Relaxed surfaces of LiCu2SbS4 (I-42m)

Miller indices refer to the conventional cell with roughly a = 5.5 Å, c = 10.3 Å. A slab's termination, or an adsorbate's site, needn't be the most stable one. Unless it was free, the lattice is the bulk crystal's, which may come from another functional.

A (001) slab (6 Cu, 3 Li, 12 S and 3 Sb atoms), relaxed in r2SCAN+rVV10:
24
Lattice="5.4572 0 0 0 5.4572 0 0 0 30.2276" pbc="T T F"
Cu 0 2.729 8.176
S 4.005 1.203 8.315
S 1.452 4.254 8.315
Sb 0 0 9.782
Li 2.729 2.729 9.764
S 1.347 1.355 11.233
S 4.11 4.102 11.233
Cu 2.729 0 12.447
Cu 0 2.729 12.457
S 4.083 1.372 13.678
S 1.374 4.085 13.678
Li 0 0 15.114
Sb 2.729 2.729 15.114
S 1.374 1.372 16.55
S 4.083 4.085 16.55
Cu 2.729 0 17.78
Cu 0 2.729 17.771
S 4.11 1.355 18.995
S 1.347 4.102 18.995
Sb 0 0 20.446
Li 2.729 2.729 20.464
S 1.452 1.203 21.912
S 4.005 4.254 21.912
Cu 0 2.729 22.052

A (001) slab (6 Cu, 3 Li, 12 S and 3 Sb atoms), relaxed in r2SCAN+rVV10 with the first 8 atoms held:
24
Lattice="5.4572 0 0 0 5.4572 0 0 0 28.7927" pbc="T T F"
S 1.357 1.357 12.456
S 4.101 4.101 12.456
Cu 2.729 0 13.679
Cu 0 2.729 13.679
S 4.085 1.372 14.902
S 1.372 4.085 14.902
Li 0 0 16.337
Sb 2.729 2.729 16.337
S 1.983 1.983 7.293
S 3.474 3.474 7.293
Cu 2.729 0 8.234
Cu 0 2.729 8.234
S 4.165 1.292 9.542
S 1.292 4.165 9.542
Li 2.729 2.729 10.926
Sb 0 0 11.037
S 1.376 1.376 17.79
S 4.081 4.081 17.79
Cu 2.729 0 19.003
Cu 0 2.729 19.003
S 4.179 1.278 20.244
S 1.278 4.179 20.244
Li 2.729 2.729 21.323
Sb 0 0 21.844

A (101) slab (12 Cu, 6 Li, 24 S and 6 Sb atoms), relaxed in r2SCAN+rVV10 with the first 22 atoms held:
48
Lattice="6.5688 0 0 -2.0351 9.9282 0 0 0 28.8449" pbc="T T F"
S 0.034 1.493 11.43
S 2.301 6.457 11.43
Li 4.302 1.035 11.995
Li 0 5.999 11.995
S 3.141 3.074 12.56
S -1.161 8.038 12.56
Cu 1.018 2.535 13.209
Cu 3.284 7.499 13.209
S 0.021 4.481 13.871
S 2.288 9.445 13.871
Sb 4.302 4.035 14.422
Sb 0 8.999 14.422
S 0.874 1.092 14.974
S 3.141 6.056 14.974
Cu 5.32 0.57 15.636
Cu 1.018 5.535 15.636
S 4.336 2.528 16.285
S 0.034 7.492 16.285
Li 2.035 2.07 16.85
Li 4.302 7.034 16.85
S 0.874 4.109 17.415
S 3.141 9.073 17.415
Li 0.444 0.314 7.732
S 1.128 7.049 7.661
S 5.473 2.094 7.761
Cu 3.561 1.796 8.918
S 2.257 3.562 8.852
Cu -0.665 6.629 8.872
S 4.514 8.351 8.985
Sb 2.196 7.927 9.524
Sb 0.048 3.051 9.598
S 3.08 0.05 10.147
S 5.353 4.993 10.205
Cu 3.179 4.454 10.733
Cu -1.1 9.443 10.756
Cu 5.341 3.49 18.115
Cu 1.069 8.42 18.084
S 4.269 5.456 18.637
S 2.175 0.497 18.728
Sb 6.394 0.182 19.234
Sb 2.009 4.995 19.333
Cu 3.166 2.033 19.944
S 0.803 7.026 19.884
S 5.341 2.188 19.981
Cu -1.418 6.949 19.955
Li 1.91 8.788 20.932
S 2.061 3.555 21.136
S 4.282 8.646 21.099

A (112) slab (8 Cu, 4 Li, 16 S and 4 Sb atoms), relaxed in r2SCAN+rVV10 with the first 16 atoms held:
32
Lattice="6.5688 0 0 0 7.7176 0 0 0 24.4913" pbc="T T F"
S 0.874 1.94 10.263
S 0.874 5.777 10.263
S 4.336 0 10.379
S 4.323 3.859 10.396
Li 2.035 0 11.106
Cu 5.32 1.929 11.106
Sb 2.035 3.859 11.106
Cu 5.32 5.788 11.106
S 5.176 1.919 13.386
S 5.176 5.799 13.386
S 2.057 0 13.519
S 2.069 3.859 13.501
Sb 6.337 0 14.229
Cu 3.053 1.929 14.229
Li 6.337 3.859 14.229
Cu 3.053 5.788 14.229
S 3.156 1.894 7.163
S 3.156 5.823 7.163
S 0.025 0 7.276
S 0.12 3.859 7.314
Cu 0.991 1.966 7.944
Li 4.374 3.859 7.887
Cu 0.991 5.751 7.944
Sb 4.285 0 7.956
S 3.026 1.989 16.524
S 3.026 5.728 16.524
S 6.406 0 16.667
S 6.276 3.859 16.701
Cu 0.84 1.986 16.767
Cu 0.84 5.731 16.767
Li 4.078 0 17.08
Sb 4.034 3.859 17.723

A (102) slab (12 Cu, 6 Li, 24 S and 6 Sb atoms), relaxed in r2SCAN+rVV10:
48
Lattice="5.4572 0 0 0 15.2367 0 0 0 23.9622" pbc="T T F"
Sb 3.056 9.398 6.996
S 1.549 7.506 7.078
S 1.396 3.685 7.176
S 1.304 14.881 7.199
Li 2.569 1.689 7.323
S 1.347 11.134 7.251
Cu 2.356 5.538 7.608
Cu 2.354 12.999 7.827
Cu 0.146 3.622 8.966
S 4.132 5.417 9.007
Li 0.118 7.504 8.982
Cu 0.075 11.082 9.104
S 4.133 12.935 9.108
Sb 5.431 14.989 9.133
S 4.139 1.787 9.175
S 4.076 9.356 9.24
S 1.368 3.498 10.92
Cu 2.748 1.669 10.998
Sb 2.751 5.472 10.992
Cu 2.723 9.259 11.037
S 1.378 11.09 10.989
S 1.365 7.431 11.086
Li 2.728 13.088 11.061
S 1.353 15.083 11.114
S 4.082 1.509 12.848
Li 5.457 3.504 12.901
Cu 5.452 7.333 12.926
S 4.094 9.161 12.876
S 4.107 5.502 12.973
Sb 0.022 11.12 12.97
S 4.096 13.094 13.042
Cu 0.019 14.923 12.964
S 1.347 7.236 14.722
Sb 2.703 1.603 14.829
S 1.41 14.805 14.787
S 1.404 3.657 14.854
Cu 2.803 5.509 14.858
Li 2.847 9.088 14.981
S 1.403 11.175 14.955
Cu 2.874 12.969 14.996
Cu 5.083 3.593 16.135
Cu 5.085 11.054 16.354
Li 5.297 14.903 16.639
S 4.075 5.458 16.711
S 4.032 1.711 16.763
S 4.124 12.907 16.786
S 4.277 9.086 16.884
Sb 0.328 7.194 16.966

A (213) slab (12 Cu, 6 Li, 24 S and 6 Sb atoms), relaxed in r2SCAN+rVV10 with the first 18 atoms held:
48
Lattice="6.5688 0 0 2.2668 11.9902 0 0 0 26.1461" pbc="T T F"
Cu 7.586 8.501 10.966
S 0.874 0.466 11.16
Li 4.302 10.364 11.469
S 4.323 2.284 11.788
Cu 5.32 0.236 11.971
S 0.874 4.171 12.159
Sb 2.035 2.099 12.474
S 4.336 6.014 12.776
Cu 5.32 3.962 12.976
S 7.443 7.917 13.17
Li 2.035 5.825 13.479
S 4.323 9.735 13.798
Cu 5.32 7.687 13.981
S 7.443 11.622 14.169
Sb 2.035 9.55 14.484
S 2.069 1.475 14.786
Cu 5.32 11.413 14.986
S 5.176 3.379 15.18
S 5.539 9.587 7.197
S 2.311 11.395 7.63
Li 6.995 7.886 7.906
S 3.169 1.281 8.135
Cu 3.615 9.788 8.331
Sb 6.627 11.287 8.442
S 6.693 3.034 8.74
Cu 1.024 1.055 8.918
S 3.137 5.029 9.11
Li 4.404 2.941 9.379
Cu 1.025 4.606 9.902
S 6.642 6.721 9.899
S 3.127 8.687 10.158
Sb 4.289 6.577 10.44
S 6.621 10.557 10.75
Li 6.303 1.259 15.623
S 2.074 5.098 15.765
Cu 3.109 3.037 16.066
S 5.271 7.093 16.205
Cu 3.081 6.933 16.381
Sb 6.359 4.956 16.554
S 2.133 8.906 16.834
S 5.318 10.872 17.213
Li 6.382 8.799 17.403
Cu 3.121 10.821 17.464
S 6.327 0.646 17.986
S 3.05 2.559 18.253
Cu 0.846 2.538 18.419
S 6.316 4.421 18.8
Sb 3.991 0.436 18.886

A (213) slab (12 Cu, 6 Li, 24 S and 6 Sb atoms), relaxed in r2SCAN+rVV10 with the first 18 atoms held:
48
Lattice="6.5688 0 0 2.2668 11.9902 0 0 0 26.1461" pbc="T T F"
Cu 7.586 8.501 10.966
S 0.874 0.466 11.16
Li 4.302 10.364 11.469
S 4.323 2.284 11.788
Cu 5.32 0.236 11.971
S 0.874 4.171 12.159
Sb 2.035 2.099 12.474
S 4.336 6.014 12.776
Cu 5.32 3.962 12.976
S 7.443 7.917 13.17
Li 2.035 5.825 13.479
S 4.323 9.735 13.798
Cu 5.32 7.687 13.981
S 7.443 11.622 14.169
Sb 2.035 9.55 14.484
S 2.069 1.475 14.786
Cu 5.32 11.413 14.986
S 5.176 3.379 15.18
S 5.519 9.6 7.19
S 2.297 11.42 7.636
Li 6.915 7.843 7.865
S 3.154 1.286 8.136
Cu 3.599 9.809 8.332
Sb 6.614 11.294 8.442
S 6.66 3.056 8.734
Cu 1.013 1.087 8.928
S 3.136 5.049 9.104
Li 4.378 2.95 9.373
Cu 1.045 4.598 9.903
S 6.637 6.723 9.894
S 3.125 8.699 10.159
Sb 4.289 6.588 10.441
S 6.617 10.558 10.749
Li 6.303 1.261 15.615
S 2.075 5.098 15.769
Cu 3.11 3.033 16.071
S 5.271 7.093 16.206
Cu 3.081 6.933 16.382
Sb 6.358 4.956 16.555
S 2.135 8.909 16.835
S 5.325 10.87 17.214
Li 6.386 8.795 17.405
Cu 3.131 10.822 17.463
S 6.324 0.646 17.971
S 3.049 2.553 18.256
Cu 0.845 2.538 18.42
S 6.309 4.417 18.8
Sb 4.001 0.432 18.889

A (111) slab (12 Cu, 6 Li, 24 S and 6 Sb atoms), relaxed in r2SCAN+rVV10 with the first 20 atoms held:
48
Lattice="7.7176 0 0 -3.8588 11.3104 0 0 0 24.6825" pbc="T T F"
Sb 0 4.997 10.288
Li 3.859 4.997 10.288
S 0 0.687 10.788
S 3.859 0.694 10.767
Cu 1.929 1.84 11.195
Cu 5.788 1.84 11.195
S -1.94 8.645 11.612
S 1.94 8.645 11.612
Li 0 9.994 12.102
Sb 3.859 9.994 12.102
S 0 5.691 12.581
S 3.859 5.684 12.601
Cu -1.929 6.837 13.008
Cu 1.929 6.837 13.008
S 1.94 2.332 13.426
S 5.777 2.332 13.426
Li 0 3.68 13.915
Sb 3.859 3.68 13.915
S 0 10.681 14.415
S 3.859 10.688 14.395
S 0 2.272 7.064
S 3.859 1.919 7.22
Cu 1.894 2.611 7.903
Cu 5.824 2.611 7.903
S -1.92 9.935 8.034
S 1.92 9.935 8.034
Li 0 0.124 8.27
Sb 0 11.173 8.498
S 0 6.966 8.96
S 3.859 6.967 9.036
Cu -2 8.06 9.38
Cu 2 8.06 9.38
S 1.953 3.635 9.85
S 5.765 3.635 9.85
Cu 1.929 0.514 14.855
Cu 5.789 0.514 14.855
S -1.868 7.452 15.219
S 1.868 7.452 15.219
Li 3.859 8.66 15.64
Cu 1.852 5.392 16.029
Cu 5.865 5.392 16.029
Sb 0 8.841 16.043
S 3.859 4.373 16.234
S 0 4.234 16.268
S 1.835 0.893 17.074
S 5.883 0.893 17.074
Li 3.859 2.085 17.159
Sb 0 2.246 17.827
